Relaxed structures: Fm-3m HfN(100) on I41/amd WB(001)

1 cell of HfN(100) on 1 of WB(001), with [01-1] along [010]; the film is strained by −2.1% and −2.1% in the plane and +0.9% along its normal. The learned potential PET-MAD placed the film on the substrate, for up to three pairs of terminations. DFT then relaxed up to 6 Å on each side of the interface, with the rest of the substrate held and the rest of the film rigid, and the same atoms of each slab alone.

The interface (6 B, 6 Hf, 6 N and 6 W atoms), relaxed in r2SCAN+rVV10:
24
Lattice="3.1234 0 0 0 3.1234 0 0 0 38.4" pbc="T T F"
B 1.561 3.122 6.516
W 3.123 1.559 7.002
W 1.561 3.121 8.821
B 3.121 1.56 9.454
B 1.561 1.56 10.541
W 3.121 3.122 11.237
W 1.56 1.561 13.001
B 3.122 3.122 13.714
B 3.122 1.56 14.781
W 1.56 3.122 15.437
W 3.122 1.561 17.258
B 1.56 3.122 17.786
Hf 3.122 3.122 19.852
N 1.56 1.56 20.474
Hf 1.56 1.56 22.528
N 3.122 3.122 22.651
N 1.56 1.56 24.941
Hf 3.122 3.122 24.971
Hf 1.56 1.56 27.234
N 3.122 3.122 27.234
N 1.563 1.559 29.512
Hf 0 3.12 29.502
Hf 1.565 1.56 31.675
N 0.004 3.122 31.901

The strained slab of Fm-3m HfN(100) alone (6 Hf and 6 N atoms), relaxed in r2SCAN+rVV10:
12
Lattice="3.1234 0 0 0 3.1234 0 0 0 25.6" pbc="T T F"
N 1.561 1.561 7.053
Hf 3.122 3.123 7.26
N 3.123 0 9.364
Hf 1.561 1.561 9.463
Hf 3.123 0 11.6
N 1.561 1.562 11.737
N 3.123 0 13.932
Hf 1.561 1.562 13.932
N 1.564 1.561 16.21
Hf 0.001 3.122 16.2
Hf 1.566 1.561 18.373
N 0.005 3.123 18.599
